Relaxed surfaces of NaW4P15Si9 (P-3m1)

Miller indices refer to the conventional cell with roughly a = 6.9 Å, c = 27.7 Å. A slab's termination, or an adsorbate's site, needn't be the most stable one. Unless it was free, the lattice is the bulk crystal's, which may come from another functional.

A (11-21) slab (8 Na, 120 P, 72 Si and 32 W atoms), relaxed in r2SCAN+rVV10 with the first 83 atoms held:
232
Lattice="11.9591 0 0 5.9796 27.8361 0 0 0 28.2672" pbc="T T F"
W 1.993 6.395 11.688
W 7.953 6.369 11.685
W 6.966 20.395 11.716
W 12.946 20.399 11.682
P 3.995 7.795 11.863
Si 9.966 7.827 11.867
P 4.975 21.788 11.859
P 10.954 21.785 11.887
Si 3.986 10.023 12.142
Si 16.931 23.997 12.13
Si 9.966 10.105 12.152
Si 10.952 23.992 12.167
P 13.952 11.045 12.27
P 7.95 11.074 12.273
P 6.975 25.001 12.277
P 12.954 25.001 12.272
Na 5.98 13.276 12.548
P 4.984 1.551 12.82
P 10.964 1.55 12.825
P 4.009 15.478 12.824
P 9.966 15.506 12.827
Si 1.008 2.56 12.929
Si 13.952 16.446 12.945
Si 6.987 2.555 12.967
Si 7.974 16.528 12.955
P 6.984 4.764 13.238
P 12.964 4.767 13.21
Si 13.952 18.724 13.229
P 7.964 18.757 13.234
W 4.993 6.157 13.381
W 10.973 6.152 13.415
W 9.966 20.156 13.408
W 15.966 20.183 13.412
P 6.972 7.581 13.568
P 12.951 7.58 13.584
P 13.952 21.543 13.582
P 7.989 21.572 13.585
Si 6.977 9.809 13.855
Si 12.956 9.809 13.854
Si 7.995 23.78 13.861
Si 13.952 23.78 13.861
P 4.995 10.862 13.966
P 10.974 10.857 14.006
P 9.966 24.849 13.995
P 15.949 24.787 13.987
Na 5.98 26.98 14.261
P 1.99 1.337 14.535
P 7.973 1.275 14.528
P 6.965 15.266 14.517
P 12.944 15.261 14.556
Si 3.986 2.344 14.661
Si 9.944 2.343 14.661
Si 4.983 16.314 14.668
Si 10.962 16.314 14.667
P 3.986 4.581 14.941
P 9.95 4.551 14.937
P 4.988 18.544 14.939
P 10.967 18.542 14.954
W 1.973 5.94 15.111
W 7.973 5.967 15.114
W 6.966 19.971 15.107
W 12.946 19.967 15.142
Si 3.986 7.399 15.293
P 9.975 7.366 15.289
P 4.975 21.356 15.312
P 10.954 21.36 15.284
Si 9.965 9.595 15.568
Si 3.986 9.677 15.578
Si 10.952 23.568 15.555
Si 16.931 23.564 15.593
P 7.973 10.617 15.695
P 13.929 10.646 15.699
P 6.975 24.573 15.697
P 12.954 24.573 15.703
Na 11.959 12.848 15.974
P 10.964 1.123 16.246
P 9.989 15.05 16.249
P 4.984 1.122 16.251
P 3.986 15.078 16.253
Si 1.008 2.127 16.393
Si 6.987 2.132 16.355
Si 7.973 16.018 16.37
Si 13.953 16.1 16.381
P 7.911 2.395 7.391
P 1.846 2.478 7.36
P 7.04 16.072 7.409
P 13.101 16.245 7.44
P 11.1 7.972 8.042
Si 3.548 3.588 8.106
P 10.309 5.452 8.134
P 3.701 5.772 8.089
Si 9.606 3.374 8.243
P 10.994 19.339 8.185
Si 5.387 17.12 8.273
Si 11.37 17.205 8.275
P 5.06 19.271 8.308
P 7.998 10.889 8.374
P 4.817 21.994 8.355
P 7.144 24.962 8.416
W 13.37 6.832 8.515
P 13.719 11.433 8.529
P 11.028 22.109 8.481
P 13.113 25.316 8.529
Na 7.178 27.726 8.634
Na 12.043 13.687 8.861
Si 9.69 9.58 8.988
W 12.929 20.619 9.008
Si 3.533 10.41 9.123
Si 5.317 23.977 9.069
Si 11.403 24.14 9.119
P 4.998 2.257 9.2
Si 3.367 8.122 9.178
W 6.81 20.753 9.162
P 10.971 1.917 9.273
Si 7.082 3.199 9.272
W 8.993 7.125 9.324
P 10.035 15.758 9.328
Si 7.957 16.636 9.312
Si 1.061 2.864 9.365
P 4.023 15.722 9.354
Si 13.942 16.667 9.426
P 7.096 5.427 9.577
Si 8.137 18.88 9.711
P 1.152 4.985 9.952
P 14.054 18.836 9.989
W 4.969 6.521 10.108
W 15.771 20.505 10.105
W 9.914 20.573 10.073
W 11.293 6.478 10.237
P 6.859 8.052 10.168
Si 7.036 10.284 10.277
Si 12.95 10.433 10.338
P 10.789 11.107 10.314
P 8.179 22.197 10.335
P 14.065 22.183 10.295
Si 8.01 24.419 10.347
Si 13.967 24.406 10.335
Na 12.182 27.474 10.255
P 12.982 8.187 10.386
P 5.014 11.302 10.521
P 10.068 25.304 10.514
P 16.06 25.264 10.474
P 7.882 1.901 11.008
P 1.998 1.696 11.073
P 12.944 15.581 11.125
P 6.998 15.663 11.128
Si 4 2.71 11.178
Si 9.972 2.683 11.166
Si 4.991 16.661 11.188
Si 10.976 16.657 11.201
P 3.97 4.908 11.567
P 9.98 4.901 11.566
P 4.966 18.925 11.587
P 10.941 18.935 11.556
P 6.96 4.323 16.48
P 1.02 4.32 16.581
P 13.874 18.298 16.579
W 10.047 19.767 16.694
W 15.837 19.76 16.735
W 11.044 5.723 16.805
W 5.078 5.765 16.786
Si 7.913 18.313 16.782
P 12.982 7.227 16.947
P 7.006 7.27 16.93
P 13.924 21.254 16.911
P 7.926 20.996 17.122
Si 12.938 9.445 17.346
Si 6.968 9.519 17.345
Si 13.935 23.432 17.344
Si 7.933 23.319 17.379
P 10.884 10.349 17.47
P 4.91 10.363 17.503
P 9.98 24.263 17.494
P 15.909 24.515 17.456
P 1.999 0.877 18.012
P 13.039 14.905 18.049
P 9.783 3.965 18.113
Si 11.016 15.844 18.143
P 7.758 1.177 18.207
Si 9.942 1.716 18.206
Si 4.014 1.886 18.212
P 11.045 18.087 18.232
P 4.946 21.225 18.223
P 3.989 4.132 18.299
P 7.073 15.197 18.303
Si 4.883 15.785 18.26
P 4.602 18.042 18.253
W 7.861 5.492 18.359
W 1.964 5.558 18.426
W 12.935 19.618 18.376
W 6.437 19.514 18.586
P 10.856 20.804 18.741
Na 11.805 26.715 18.732
P 4.066 6.816 18.796
W 9.01 19.202 19.002
Si 16.859 23.235 19.059
Si 4.003 9.055 19.161
P 13.971 10.146 19.233
P 7.818 10.614 19.191
Si 10.835 22.996 19.18
Si 9.808 9.534 19.319
Si 8.461 16.733 19.331
P 6.991 24.008 19.347
Si 0.539 1.894 19.364
W 10.877 5.577 19.356
Si 14.351 17.904 19.431
P 12.967 23.774 19.353
Si 6.57 2.615 19.613
Si 9.253 7.309 19.594
W 5.765 5.099 19.679
Na 5.334 12.47 19.671
P 12.736 3.992 19.845
W 15.742 19.906 19.802
P 10.819 0.708 19.93
P 9.903 15.181 19.902
Si 14.038 15.702 19.962
P 4.894 1.238 20.115
P 4.162 14.967 20.14
P 12.796 6.715 20.331
Si 12.478 8.864 20.285
Si 6.518 9.174 20.277
P 7.124 7.046 20.351
Si 13.933 21.983 20.369
Si 8.142 22.4 20.44
P 7.629 20.275 20.736
P 7.683 4.098 20.788
P 5.76 18.972 20.828
P 13.457 19.902 20.809
P 16.021 22.233 20.956
P 4.713 9.864 21.135
P 10.954 10.144 21.087
P 9.972 23.256 21.17

A (11-21) slab (8 Na, 120 P, 72 Si and 32 W atoms), relaxed in r2SCAN+rVV10 with the first 83 atoms held:
232
Lattice="11.9591 0 0 5.9796 27.8361 0 0 0 28.2672" pbc="T T F"
W 1.993 6.395 11.688
W 7.953 6.369 11.685
W 6.966 20.395 11.716
W 12.946 20.399 11.682
P 3.995 7.795 11.863
Si 9.966 7.827 11.867
P 4.975 21.788 11.859
P 10.954 21.785 11.887
Si 3.986 10.023 12.142
Si 16.931 23.997 12.13
Si 9.966 10.105 12.152
Si 10.952 23.992 12.167
P 13.952 11.045 12.27
P 7.95 11.074 12.273
P 6.975 25.001 12.277
P 12.954 25.001 12.272
Na 5.98 13.276 12.548
P 4.984 1.551 12.82
P 10.964 1.55 12.825
P 4.009 15.478 12.824
P 9.966 15.506 12.827
Si 1.008 2.56 12.929
Si 13.952 16.446 12.945
Si 6.987 2.555 12.967
Si 7.974 16.528 12.955
P 6.984 4.764 13.238
P 12.964 4.767 13.21
Si 13.952 18.724 13.229
P 7.964 18.757 13.234
W 4.993 6.157 13.381
W 10.973 6.152 13.415
W 9.966 20.156 13.408
W 15.966 20.183 13.412
P 6.972 7.581 13.568
P 12.951 7.58 13.584
P 13.952 21.543 13.582
P 7.989 21.572 13.585
Si 6.977 9.809 13.855
Si 12.956 9.809 13.854
Si 7.995 23.78 13.861
Si 13.952 23.78 13.861
P 4.995 10.862 13.966
P 10.974 10.857 14.006
P 9.966 24.849 13.995
P 15.949 24.787 13.987
Na 5.98 26.98 14.261
P 1.99 1.337 14.535
P 7.973 1.275 14.528
P 6.965 15.266 14.517
P 12.944 15.261 14.556
Si 3.986 2.344 14.661
Si 9.944 2.343 14.661
Si 4.983 16.314 14.668
Si 10.962 16.314 14.667
P 3.986 4.581 14.941
P 9.95 4.551 14.937
P 4.988 18.544 14.939
P 10.967 18.542 14.954
W 1.973 5.94 15.111
W 7.973 5.967 15.114
W 6.966 19.971 15.107
W 12.946 19.967 15.142
Si 3.986 7.399 15.293
P 9.975 7.366 15.289
P 4.975 21.356 15.312
P 10.954 21.36 15.284
Si 9.965 9.595 15.568
Si 3.986 9.677 15.578
Si 10.952 23.568 15.555
Si 16.931 23.564 15.593
P 7.973 10.617 15.695
P 13.929 10.646 15.699
P 6.975 24.573 15.697
P 12.954 24.573 15.703
Na 11.959 12.848 15.974
P 10.964 1.123 16.246
P 9.989 15.05 16.249
P 4.984 1.122 16.251
P 3.986 15.078 16.253
Si 1.008 2.127 16.393
Si 6.987 2.132 16.355
Si 7.973 16.018 16.37
Si 13.953 16.1 16.381
P 7.914 2.408 7.389
P 1.846 2.48 7.361
P 7.037 16.074 7.408
P 13.1 16.244 7.441
P 11.107 7.966 8.047
Si 3.55 3.588 8.107
P 10.318 5.464 8.126
P 3.705 5.773 8.087
Si 9.611 3.384 8.239
P 10.994 19.341 8.182
Si 5.384 17.122 8.271
Si 11.368 17.208 8.271
P 5.058 19.273 8.307
P 4.807 21.993 8.345
P 8.003 10.901 8.387
P 7.145 24.959 8.416
W 13.379 6.831 8.518
P 13.718 11.43 8.524
P 11.029 22.116 8.48
P 13.115 25.323 8.531
Na 7.171 27.725 8.63
Na 12.047 13.687 8.858
Si 9.685 9.577 8.994
W 12.93 20.625 8.991
Si 3.547 10.412 9.095
Si 5.317 23.971 9.064
Si 11.403 24.146 9.119
P 5.001 2.257 9.2
Si 3.379 8.132 9.164
W 6.799 20.763 9.164
P 10.97 1.923 9.271
Si 7.084 3.199 9.275
W 8.994 7.123 9.331
P 10.032 15.763 9.324
Si 7.956 16.645 9.31
Si 1.062 2.864 9.366
P 4.019 15.729 9.357
Si 13.937 16.674 9.427
P 7.096 5.426 9.579
Si 8.134 18.89 9.707
P 1.155 4.985 9.953
P 14.046 18.843 9.989
W 4.969 6.524 10.106
W 15.766 20.508 10.102
W 9.918 20.576 10.068
W 11.298 6.481 10.237
P 6.858 8.055 10.163
Si 7.032 10.287 10.282
Si 12.958 10.434 10.333
P 10.794 11.102 10.315
P 8.181 22.197 10.334
P 14.058 22.181 10.298
Si 8.011 24.42 10.347
Si 13.966 24.404 10.334
Na 12.18 27.473 10.269
P 12.99 8.188 10.387
P 5.007 11.299 10.521
P 10.068 25.306 10.516
P 16.061 25.257 10.471
P 7.883 1.9 11.008
P 1.999 1.696 11.073
P 12.942 15.584 11.125
P 6.997 15.669 11.126
Si 4.001 2.712 11.177
Si 9.972 2.685 11.166
Si 4.99 16.665 11.19
Si 10.972 16.658 11.199
P 3.971 4.91 11.565
P 9.981 4.903 11.564
P 4.964 18.928 11.582
P 10.941 18.935 11.552
P 6.959 4.323 16.481
P 1.022 4.32 16.581
P 13.898 18.301 16.565
W 10.077 19.763 16.711
W 15.824 19.765 16.734
W 11.046 5.724 16.804
W 5.078 5.766 16.786
Si 7.932 18.313 16.782
P 12.982 7.229 16.946
P 7.005 7.272 16.93
P 13.91 21.271 16.88
P 7.94 20.972 17.136
Si 12.937 9.447 17.346
Si 6.966 9.523 17.347
Si 7.913 23.304 17.394
Si 13.911 23.443 17.371
P 4.908 10.371 17.503
P 10.883 10.351 17.47
P 9.96 24.248 17.498
P 15.902 24.502 17.451
P 1.998 0.878 18.014
P 9.783 3.969 18.114
P 13.043 14.935 18.07
Si 11.02 15.872 18.147
P 7.759 1.179 18.208
Si 9.943 1.719 18.207
Si 4.013 1.887 18.211
Si 4.849 15.791 18.244
P 4.596 18.03 18.203
P 4.995 21.219 18.237
P 3.988 4.134 18.3
P 7.039 15.205 18.298
W 7.859 5.493 18.358
W 1.964 5.562 18.425
P 11.117 18.12 18.355
W 13.166 19.626 18.432
W 6.421 19.473 18.576
Na 11.796 26.714 18.703
P 4.066 6.822 18.795
P 10.955 20.757 18.751
W 9.043 19.198 18.995
Si 16.808 23.227 19.074
Si 4.003 9.062 19.161
P 13.969 10.15 19.233
P 7.816 10.622 19.19
Si 10.818 22.956 19.153
Si 9.804 9.539 19.318
Si 8.419 16.744 19.312
Si 0.538 1.899 19.364
W 10.877 5.583 19.354
P 12.947 23.678 19.417
P 6.963 23.957 19.379
Si 6.569 2.617 19.613
Si 9.25 7.313 19.593
W 5.763 5.104 19.68
Na 5.321 12.52 19.707
W 15.678 19.838 19.687
P 12.735 3.996 19.844
P 9.816 15.135 19.822
Si 14.322 17.83 19.824
P 10.819 0.712 19.931
Si 13.75 21.594 20.016
P 4.896 1.235 20.11
Si 13.893 15.554 20.127
P 4.129 15.067 20.165
P 12.797 6.719 20.331
Si 12.476 8.867 20.284
Si 6.517 9.182 20.278
P 7.121 7.053 20.352
Si 8.066 22.289 20.439
P 7.678 4.101 20.79
P 5.768 18.845 20.809
P 7.583 20.148 20.765
P 15.779 22.108 20.827
P 4.711 9.876 21.134
P 10.951 10.146 21.087
P 13.45 19.657 21.095
P 9.939 23.044 21.161
